Relaxed point defects in Nb2Te3 (C2/m)

Each is one defect in a periodic cell, named by the atoms that it adds and removes. Nearby atoms may have rearranged, and its site needn't be the most stable one. Unless it was free, the lattice is the bulk crystal's, which may come from another functional.

One interstitial H atom (HNb16Te24), relaxed in r2SCAN+rVV10 with the lattice free:
41
Lattice="7.5782 5.5548 0.0251 5.8034 -0.0041 -8.8272 -7.5784 9.2584 -0.0184" pbc="T T T"
Nb 8.997 3.68 -7.725
Nb 1.419 5.531 -7.746
Nb 8.979 7.38 -7.723
Nb 1.408 9.236 -7.747
Te 6.828 1.831 -7.502
Te 6.835 5.528 -7.505
Te -0.75 7.385 -7.52
Te 6.849 9.242 -7.491
Te 3.446 3.672 -7.293
Te 11.025 5.539 -7.271
Te 3.456 7.364 -7.261
Te 3.453 11.111 -7.258
Nb 6.143 3.676 -5.458
Nb -1.432 9.232 -5.478
Nb 6.152 7.378 -5.447
Nb 6.143 11.089 -5.449
Te 1.239 5.524 -4.816
Te 8.819 7.389 -4.784
Te 1.232 9.243 -4.816
Te 1.238 12.959 -4.817
Te 4.622 1.818 -4.054
Te 4.612 5.527 -4.058
Te -2.958 7.395 -4.072
Te 4.613 9.233 -4.057
Nb -0.299 3.681 -3.414
Nb 7.277 5.543 -3.389
Nb -0.284 7.37 -3.42
Nb -0.284 11.12 -3.419
Te 2.423 3.671 -1.574
Te 2.412 7.383 -1.584
Te -5.274 9.236 -1.622
Te 2.438 11.114 -1.576
Te -0.996 5.548 -1.366
Te -0.864 9.244 -1.39
Te -1.005 12.922 -1.361
Te 6.59 7.391 -1.339
Nb 4.447 5.541 -1.121
Nb -3.135 7.471 -1.14
Nb 4.44 9.234 -1.118
Nb -3.145 11.015 -1.139
H -3.108 9.243 -0.295

One interstitial Al atom (AlNb28Te42), relaxed in r2SCAN+rVV10 with the lattice free:
71
Lattice="-5.7562 0 8.8818 -15.2412 0 -0.1771 7.6206 -12.9325 0.0885" pbc="T T T"
Nb -12.108 -3.743 0.911
Nb -4.487 -12.882 1
Nb -4.46 -9.235 1.041
Nb 3.161 -7.39 1.13
Nb -4.396 -5.591 1.071
Nb -4.313 -1.846 1.1
Nb 3.225 -11.034 1.159
Te -14.25 -1.846 1.173
Te -6.643 -11.052 1.271
Te -6.625 -7.364 1.297
Te 0.996 -9.261 1.386
Te -10.004 -9.205 1.431
Te 0.978 -5.573 1.359
Te -10.039 -5.544 1.402
Te -6.523 -3.684 1.449
Te -10.102 -1.846 1.427
Te -6.523 -0.008 1.449
Te -2.419 -11.081 1.49
Te -2.384 -7.42 1.52
Te 5.267 -12.897 1.646
Te -2.354 -3.728 1.558
Nb -14.923 -3.704 3.228
Nb -7.303 -12.921 3.317
Nb -7.266 -9.233 3.36
Nb 0.355 -7.392 3.448
Nb -7.268 -5.605 3.421
Nb 0.353 -11.02 3.509
Nb -7.218 -1.846 3.519
Te -12.2 -7.41 3.901
Te -12.225 -3.721 3.873
Te -4.604 -12.904 3.962
Te -4.579 -9.215 3.99
Te -4.581 -5.557 4.03
Te 3.04 -11.068 4.119
Te -4.542 -1.846 4.082
Te -16.485 -1.846 4.601
Te -8.825 -11.068 4.741
Te -8.827 -7.41 4.782
Te -1.205 -5.557 4.83
Te -8.802 -3.721 4.809
Te -1.182 -12.904 4.898
Te -1.207 -9.215 4.87
Nb -13.809 -1.846 5.164
Nb -13.759 -5.605 5.262
Nb -6.138 -11.02 5.35
Nb -6.141 -7.392 5.411
Nb 1.517 -12.921 5.543
Nb 1.48 -9.233 5.5
Nb -6.104 -3.704 5.454
Te -11.053 -12.897 7.214
Te -14.504 -3.684 7.234
Te -14.504 -0.008 7.234
Te -11.023 -9.205 7.251
Te -3.402 -7.42 7.34
Te -10.987 -5.544 7.281
Te -3.432 -3.728 7.302
Te -10.925 -1.846 7.256
Te -3.367 -11.081 7.37
Te -14.402 -7.364 7.386
Te -6.781 -9.261 7.474
Te -6.764 -5.573 7.501
Te -6.777 -1.846 7.51
Te 0.857 -11.052 7.589
Nb -16.631 -5.591 7.612
Nb -16.714 -1.846 7.583
Nb -9.01 -11.034 7.701
Nb -8.947 -7.39 7.73
Nb -1.326 -9.235 7.819
Nb -8.919 -3.743 7.772
Nb -1.299 -12.882 7.86
Al -13.392 -1.846 8.782

One interstitial B atom (BNb28Te42), relaxed in r2SCAN+rVV10 with the lattice free:
71
Lattice="-5.7231 0 8.8105 -15.4568 0.0007 -0.3847 7.7279 -12.8775 0.192" pbc="T T T"
Nb -12.327 -0.007 0.741
Nb -12.303 -3.777 0.839
Nb -4.575 -9.114 1.032
Nb -4.501 -5.522 1.022
Te -14.448 -1.88 1.018
Nb -4.454 -1.995 1.054
Te -6.72 -11.011 1.21
Nb 3.274 -10.897 1.247
Nb 3.227 -7.371 1.214
Te -6.717 -7.322 1.214
Te -6.722 -3.675 1.193
Te -10.275 -1.841 1.161
Te -10.111 -9.147 1.296
Te -10.189 -5.522 1.273
Te -6.576 -0.007 1.311
Te -2.547 -11.051 1.353
Te 1.006 -9.217 1.385
Te 1.011 -5.57 1.406
Te -2.461 -7.369 1.465
Te -2.383 -3.745 1.489
Te -2.489 -0.008 1.451
Nb -15.045 -3.751 3.086
Nb -15.02 -0.007 3.1
Nb -7.317 -9.141 3.278
Nb -7.301 -5.504 3.293
Nb -7.257 -1.897 3.317
Nb 0.471 -10.995 3.509
Nb 0.428 -7.389 3.486
Te -12.345 -7.344 3.787
Te -12.394 -3.67 3.804
Te -12.346 -0.007 3.785
Te -4.666 -9.222 3.996
Te -4.616 -5.547 3.98
Te -4.592 -1.887 3.994
Te 3.136 -11.005 4.187
Te -16.717 -1.897 4.298
Te -8.989 -10.995 4.49
Te -8.917 -7.311 4.638
Te -8.905 -3.684 4.648
Te -8.851 -0.007 4.618
Te -1.177 -9.208 4.84
Te -1.189 -5.581 4.83
Nb -13.978 -5.532 5.119
Nb -14 -1.794 5.176
Nb -6.249 -7.36 5.311
Nb -6.219 -3.714 5.3
Nb -6.173 -0.007 5.31
Nb -6.272 -11.097 5.368
Nb 1.509 -9.178 5.492
B -15.532 -0.007 5.548
Te -18.886 -0.007 6.92
Te -10.818 -9.226 7.174
Te -14.415 -7.36 7.22
Te -11.046 -5.481 7.168
Te -14.61 -3.65 7.182
Te -10.928 -1.862 7.193
Nb -16.553 -1.479 7.18
Nb -8.825 -11.413 7.372
Te -3.2 -11.03 7.385
Te -6.882 -9.242 7.374
Te -3.318 -7.412 7.36
Nb -16.672 -5.712 7.413
Te -6.687 -5.532 7.412
Te -3.089 -3.666 7.366
Te -6.737 -1.87 7.386
Te -14.126 -0.007 7.45
Te 0.991 -11.023 7.578
Nb -8.943 -7.18 7.606
Nb -8.904 -3.734 7.63
Nb -8.877 -0.007 7.587
Nb -1.176 -9.158 7.822

One interstitial He atom (HeNb28Te42), relaxed in r2SCAN+rVV10 with the lattice free:
71
Lattice="-5.7918 0 8.8141 -15.2805 0 -0.1493 7.6403 -12.9235 0.0747" pbc="T T T"
Nb -12.085 -3.692 1.006
Nb -4.443 -12.92 1.094
Nb 3.175 -11.056 1.132
Nb -4.445 -9.224 1.08
Nb 3.184 -7.375 1.138
Nb -4.456 -5.541 1.064
Nb -4.465 -1.86 1.057
Te -14.254 -1.842 1.231
Te 1.011 -12.92 1.34
Te -6.614 -11.074 1.306
Te 1.009 -9.215 1.338
Te -6.617 -7.383 1.273
Te 1.023 -5.533 1.348
Te -6.631 -3.701 1.263
Te -10.052 -9.228 1.431
Te -10.04 -5.543 1.444
Te -10.032 -1.848 1.449
Te -2.392 -11.069 1.524
Te -2.4 -7.373 1.519
Te -2.412 -3.688 1.506
Te 5.216 -12.92 1.565
Nb -7.219 -9.182 3.349
Nb -7.28 -5.527 3.328
Nb -14.859 -3.734 3.275
Nb -7.342 -1.851 3.296
Nb -7.206 -12.92 3.374
Nb 0.298 -11.065 3.371
Nb 0.36 -7.389 3.403
Te -12.245 -7.376 3.928
Te -12.205 -3.7 3.941
Te -4.555 -12.92 4.026
Te -4.565 -9.216 4.016
Te -4.605 -5.54 4.003
Te -4.69 -1.889 3.987
Te 2.951 -11.027 4.062
He 4.747 -12.92 4.473
Te -8.738 -11.027 4.735
Te -8.823 -7.376 4.719
Te -8.863 -3.7 4.707
Te -16.378 -1.889 4.66
Te -1.233 -12.92 4.771
Te -1.223 -9.216 4.781
Te -1.183 -5.54 4.794
Nb -13.787 -5.527 5.319
Nb 1.418 -12.92 5.422
Nb -6.085 -11.065 5.426
Nb 1.432 -9.182 5.447
Nb -6.147 -7.389 5.394
Nb -6.208 -3.734 5.373
Nb -13.726 -1.851 5.352
Te -11.003 -12.92 7.232
Te -11.016 -9.228 7.216
Te -11.027 -5.543 7.204
Te -11.036 -1.848 7.198
Te -3.395 -11.069 7.273
Te -3.387 -7.373 7.278
Te -3.376 -3.688 7.291
Te -14.45 -7.383 7.374
Te -6.81 -5.533 7.449
Te -14.437 -3.701 7.384
Te -6.814 -1.842 7.416
Te -6.799 -12.92 7.457
Te 0.827 -11.074 7.491
Te -6.797 -9.215 7.459
Nb -16.612 -5.541 7.584
Nb -8.983 -3.692 7.642
Nb -16.602 -1.86 7.591
Nb -1.345 -12.92 7.703
Nb -8.962 -11.056 7.665
Nb -1.342 -9.224 7.716
Nb -8.971 -7.375 7.658

One interstitial F atom (FNb28Te42), relaxed in r2SCAN+rVV10 with the lattice free:
71
Lattice="-5.7112 0 8.8902 -15.5931 0.0002 -0.4964 7.7964 -12.7345 0.2481" pbc="T T T"
Nb -12.059 -3.701 0.837
Nb -4.671 -5.52 0.923
Te -14.161 -1.822 0.852
Nb -4.716 -1.822 0.896
Nb -4.479 -9.103 1.027
Nb -4.263 -12.677 1.085
Te -6.66 -11.044 1.212
Nb 3.126 -10.858 1.171
Te -10.291 -9.175 1.158
Te -6.771 -7.411 1.183
Te -6.826 -3.692 1.169
Nb 3.318 -7.275 1.275
Te -10.098 -5.573 1.283
Te -2.659 -3.653 1.292
Te 0.97 -12.686 1.418
Te 1.026 -8.967 1.432
Te -2.494 -7.202 1.406
Te -10.054 -1.822 1.379
Te 5.138 -12.725 1.54
Te -2.301 -10.805 1.531
Te 1.137 -5.334 1.46
F -0.848 -1.822 2.773
Nb -15.071 -3.419 2.987
Nb -15.071 -0.224 2.987
Nb -7.38 -5.559 3.245
Nb -7.416 -1.822 3.225
Nb -7.288 -9.239 3.295
Nb 0.417 -10.818 3.493
Nb 0.508 -7.138 3.543
Te -12.421 -7.319 3.737
Te -12.428 -3.673 3.757
Te -4.685 -5.435 3.939
Te -4.703 -1.822 3.921
Te -4.631 -12.704 4.005
Te -4.624 -9.059 3.986
Te 3.111 -10.943 4.187
Te -8.951 -7.401 4.632
Te -9.003 -3.692 4.574
Te -8.883 -11.057 4.694
Te -1.207 -12.686 4.822
Te -16.714 -1.822 4.836
Te -1.155 -8.977 4.881
Te -1.087 -5.321 4.942
Nb -14.026 -5.529 5.122
Nb -14.005 -1.822 5.127
Nb -6.362 -3.627 5.249
Nb -6.362 -0.016 5.249
Nb -6.296 -7.241 5.295
Nb -6.23 -10.848 5.37
Nb 1.501 -9.137 5.544
Te -11.104 -5.554 7.132
Te -11.132 -1.822 7.104
Te -18.615 -0.027 7.091
Te -10.97 -9.201 7.244
Te -14.491 -7.353 7.199
Te -14.405 -3.684 7.236
Te -3.308 -10.824 7.38
Te -6.694 -9.024 7.448
Te -6.81 -5.417 7.393
Te -6.862 -1.822 7.379
Te -6.609 -12.694 7.484
Te -3.174 -7.177 7.492
Nb -16.609 -5.473 7.495
Nb -9.111 -3.69 7.524
Te 0.986 -10.961 7.641
Nb -8.983 -7.324 7.625
Te -3.022 -3.616 7.587
Nb -16.502 -1.822 7.597
Nb -8.812 -10.905 7.743
Nb -1.314 -12.688 7.772
Nb -1.187 -9.054 7.873

One interstitial C atom (CNb28Te42), relaxed in r2SCAN+rVV10 with the lattice free:
71
Lattice="-5.7972 0 8.8154 -15.2113 0 -0.0916 7.6056 -13.0005 0.0458" pbc="T T T"
Nb -4.377 -1.844 1.014
Nb -4.431 -12.938 1.109
Nb -4.445 -9.319 1.099
Nb 3.161 -7.37 1.145
Nb -4.458 -5.612 1.121
Nb -12.037 -3.751 1.063
Nb 3.148 -11.077 1.167
Te -6.613 -11.143 1.315
Te -6.609 -7.448 1.337
Te -14.161 -1.844 1.313
Te 1.023 -12.989 1.4
Te 0.997 -9.241 1.383
Te 0.993 -5.546 1.361
Te -6.582 -3.7 1.354
Te -10.013 -9.242 1.497
Te -2.408 -7.447 1.543
Te -9.971 -5.56 1.506
Te -10.027 -1.844 1.5
Te 5.193 -12.924 1.633
Te -2.366 -11.129 1.552
Te -2.413 -3.765 1.587
Nb -14.867 -3.726 3.334
Nb -7.262 -12.963 3.379
Nb 0.36 -11.107 3.434
Nb -7.258 -9.302 3.381
Nb 0.348 -7.387 3.427
Nb -7.245 -5.583 3.388
Nb -7.24 -1.844 3.405
Te -4.586 -12.976 4.042
Te -4.585 -9.289 4.032
Te -12.191 -7.4 3.986
Te -12.191 -3.713 3.996
Te -4.564 -1.844 4.013
Te 3.025 -11.107 4.096
Te -4.581 -5.582 4.051
Te -16.42 -1.844 4.691
Te -1.172 -12.969 4.816
Te -8.814 -11.129 4.769
Te -1.197 -9.247 4.801
Te -8.803 -7.442 4.755
Te -1.209 -5.56 4.815
Te -8.778 -3.72 4.77
Nb -13.759 -1.844 5.346
Nb -6.14 -11.128 5.424
Nb -6.132 -7.446 5.419
Nb -13.745 -5.561 5.378
Nb -6.088 -3.695 5.437
Nb 1.517 -12.995 5.483
Nb 1.474 -9.243 5.465
Te -10.99 -12.989 7.239
Te -11.041 -9.311 7.245
Te -11.176 -1.844 7.223
Te -3.433 -11.025 7.305
Te -3.436 -7.378 7.291
Te -11.038 -5.664 7.26
Te -3.384 -3.701 7.285
Te -14.389 -7.399 7.435
Te -14.404 -3.694 7.42
Te -6.798 -12.995 7.466
Te 0.8 -11.093 7.515
Te -6.783 -9.29 7.481
Te -6.806 -5.596 7.469
Te -6.643 -1.844 7.503
Nb -16.56 -5.574 7.648
Nb -16.552 -1.844 7.631
Nb -1.407 -12.846 7.729
Nb -8.954 -11.115 7.694
Nb -1.361 -9.149 7.726
Nb -8.967 -7.54 7.68
Nb -9.013 -3.843 7.683
C -8.95 -1.844 7.802

One interstitial O atom (Nb28OTe42), relaxed in r2SCAN+rVV10 with the lattice free:
71
Lattice="-5.8311 -0.0001 8.8424 -15.2361 -0.0002 -0.0526 -7.6184 -12.9382 -0.0271" pbc="T T T"
Nb -19.647 -12.932 0.947
Nb -19.672 -9.274 1.013
Nb -12.054 -3.651 1.04
Nb -12.04 -11.053 1.081
Nb -12.058 -7.415 1.057
Nb -4.44 -5.511 1.083
Nb -4.422 -1.872 1.108
Te -21.837 -11.116 1.304
Te -14.226 -9.234 1.274
Te -6.602 -7.389 1.308
Te -14.22 -5.537 1.282
Te -6.607 -3.691 1.301
Te -14.219 -1.809 1.332
Te -14.144 -12.932 1.375
Te -10.018 -12.932 1.532
Te -9.988 -9.22 1.534
Te -17.658 -7.382 1.492
Te -10.04 -5.544 1.519
Te -17.607 -3.706 1.507
Te -17.586 -11.011 1.564
Te -9.968 -1.915 1.591
Nb -22.532 -9.185 3.308
Nb -14.91 -7.381 3.335
Nb -14.914 -3.741 3.334
Nb -22.497 -12.932 3.398
Nb -14.887 -11.016 3.362
Nb -7.292 -5.545 3.362
Nb -7.269 -1.909 3.389
Te -19.784 -12.932 3.912
Te -12.213 -11.064 4.021
Te -19.86 -9.231 3.977
Te -12.241 -7.388 3.998
Te -19.859 -5.538 3.971
Te -12.243 -3.695 4.004
Te -4.594 -1.862 4.048
Te -16.397 -12.932 4.74
Te -16.468 -5.554 4.738
Te -24.016 -11.064 4.766
Te -16.452 -9.209 4.76
Te -8.85 -7.372 4.765
Te -8.834 -3.717 4.786
Te -16.397 -1.862 4.793
Nb -13.735 -12.932 5.435
Nb -21.317 -11.14 5.4
Nb -13.781 -9.224 5.408
Nb -21.411 -7.389 5.352
Nb -13.793 -5.537 5.378
Nb -6.162 -3.702 5.434
Nb -13.698 -1.786 5.427
Te -26.5 -12.932 7.052
Te -18.596 -11.071 7.235
Te -11.079 -9.202 7.249
Te -18.682 -7.391 7.231
Te -18.697 -3.724 7.223
Te -11.064 -5.535 7.257
Te -10.978 -1.855 7.261
Te -21.603 -12.932 7.418
Te -22.097 -9.249 7.416
Te -22.062 -5.563 7.438
Te -14.479 -3.677 7.443
Te -14.439 -11.064 7.475
Te -14.443 -7.364 7.465
Te -6.821 -1.863 7.502
Nb -24.241 -7.344 7.649
Nb -16.578 -12.932 7.683
Nb -24.287 -11.007 7.671
Nb -16.588 -9.176 7.693
Nb -16.623 -5.583 7.675
Nb -8.97 -3.75 7.719
Nb -16.669 -1.92 7.699
O -24.122 -12.933 8.281

One interstitial N atom (NNb28Te42), relaxed in r2SCAN+rVV10 with the lattice free:
71
Lattice="-5.8216 0 8.8632 -15.1765 0 -0.0241 7.5883 -12.9581 0.012" pbc="T T T"
Nb 3.255 -10.898 1.109
Nb -4.41 -9.238 1.124
Nb 3.207 -7.388 1.133
Nb -4.382 -5.576 1.121
Nb -11.998 -3.726 1.112
Nb -4.333 -2.065 1.096
Nb -12.013 -0.003 1.117
Te -6.229 -0.003 1.099
Te -6.592 -11.106 1.338
Te 1.007 -9.213 1.338
Te -6.553 -7.408 1.343
Te -6.582 -3.751 1.325
Te -14.181 -1.858 1.326
Te 1.035 -5.556 1.355
Te -2.371 -11.114 1.569
Te -9.855 -9.18 1.563
Te -2.352 -7.422 1.584
Te -9.94 -5.542 1.572
Te -2.267 -3.784 1.576
Te -9.959 -1.849 1.557
Te -2.425 -0.003 1.588
N -7.083 -0.003 3.113
Nb 0.204 -11.014 3.341
Nb -7.384 -1.95 3.329
Nb -7.274 -9.239 3.401
Nb 0.307 -7.337 3.421
Nb -7.281 -5.627 3.409
Nb -14.862 -3.724 3.389
Nb -14.896 -0.003 3.363
Te 2.957 -11.024 4.03
Te -12.19 -7.398 4.045
Te -12.185 -3.71 4.043
Te -4.631 -1.939 4.018
Te -12.236 -0.003 4.035
Te -4.597 -9.254 4.055
Te -4.601 -5.565 4.057
Te -8.832 -11.101 4.788
Te -1.249 -9.196 4.835
Te -8.819 -7.422 4.837
Te -1.231 -5.542 4.849
Te -8.838 -3.767 4.823
Te -16.42 -1.863 4.776
Te -8.98 -0.003 4.936
Nb -6.239 -0.003 5.246
Nb -6.163 -11.084 5.438
Nb -13.724 -5.557 5.442
Nb -13.752 -1.88 5.426
Nb 1.414 -9.209 5.472
Nb -6.135 -7.407 5.454
Nb -6.175 -3.755 5.46
Te -3.404 -11.037 7.293
Te -11.004 -9.26 7.312
Te -3.404 -7.381 7.32
Te -10.992 -5.583 7.308
Te -3.416 -3.704 7.324
Te -10.992 -1.927 7.281
Te -18.574 -0.003 7.297
Te -6.82 -1.811 7.444
Te 0.768 -11.153 7.456
Te -6.8 -9.266 7.515
Te -14.359 -7.387 7.515
Te -6.771 -5.576 7.528
Te -14.388 -3.698 7.503
Te -14.399 -0.003 7.47
Nb -8.957 -11.095 7.744
Nb -16.546 -1.869 7.732
Nb -1.356 -9.207 7.781
Nb -8.951 -7.422 7.77
Nb -16.539 -5.542 7.757
Nb -8.944 -3.757 7.769
Nb -9.03 -0.003 7.791

One interstitial Zn atom (Nb28Te42Zn), relaxed in r2SCAN+rVV10 with the lattice free:
71
Lattice="-5.7686 0 8.8536 -15.4015 0.0004 -0.267 7.7004 -12.8967 0.1333" pbc="T T T"
Zn -0.418 -0.001 0.324
Nb -12.109 -3.749 0.976
Nb -4.589 -1.972 1.019
Nb -12.007 -0.001 1.017
Nb -4.409 -9.15 1.109
Nb -4.514 -5.533 1.065
Nb 3.111 -10.928 1.152
Nb 3.187 -7.366 1.198
Te -6.666 -7.417 1.296
Te -6.734 -3.748 1.275
Te -14.246 -1.815 1.279
Te -6.696 -0.001 1.278
Te -6.546 -11.084 1.412
Te -10.161 -9.217 1.354
Te 0.967 -9.151 1.409
Te -10.1 -5.586 1.405
Te 1.035 -5.482 1.429
Te -10.046 -1.891 1.449
Te -2.4 -7.313 1.538
Te -2.46 -3.682 1.488
Te -2.345 -11.008 1.583
Te -2.708 -0.001 1.618
Nb -14.97 -3.713 3.283
Nb -7.356 -1.863 3.324
Nb -7.269 -9.185 3.416
Nb -7.311 -5.558 3.366
Nb -14.903 -0.001 3.368
Nb 0.345 -11.037 3.458
Nb 0.389 -7.342 3.5
Te -12.319 -7.366 3.883
Te -12.29 -3.715 3.921
Te -4.618 -5.533 4.017
Te -4.661 -1.886 4.015
Te -12.239 -0.001 3.975
Te 3.039 -11.013 4.149
Te -4.59 -9.185 4.055
Te -8.912 -3.72 4.714
Te -16.533 -1.847 4.655
Te -8.928 -0.001 4.687
Te -8.832 -11.052 4.788
Te -1.211 -9.179 4.847
Te -8.88 -7.387 4.761
Te -1.179 -5.512 4.895
Nb -13.892 -5.539 5.274
Nb -13.829 -1.861 5.32
Nb -6.266 -0.001 5.282
Nb -6.192 -7.36 5.407
Nb -6.242 -3.752 5.354
Nb -6.128 -11.038 5.454
Nb 1.459 -9.147 5.487
Te -11.071 -5.587 7.245
Te -11.109 -1.885 7.201
Te -18.614 -0.001 7.194
Te -3.408 -11.014 7.335
Te -10.991 -9.24 7.298
Te -14.509 -7.397 7.347
Te -3.37 -7.312 7.378
Te -14.463 -3.725 7.368
Te -3.29 -3.659 7.431
Te -6.913 -1.843 7.356
Te -14.445 -0.001 7.38
Te 0.788 -11.057 7.489
Te -6.762 -9.174 7.501
Te -6.808 -5.502 7.481
Nb -16.663 -5.519 7.59
Nb -16.593 -1.871 7.629
Nb -8.962 -7.38 7.723
Nb -9.062 -3.748 7.675
Nb -9.134 -0.001 7.67
Nb -8.892 -11.028 7.763
Nb -1.362 -9.151 7.808
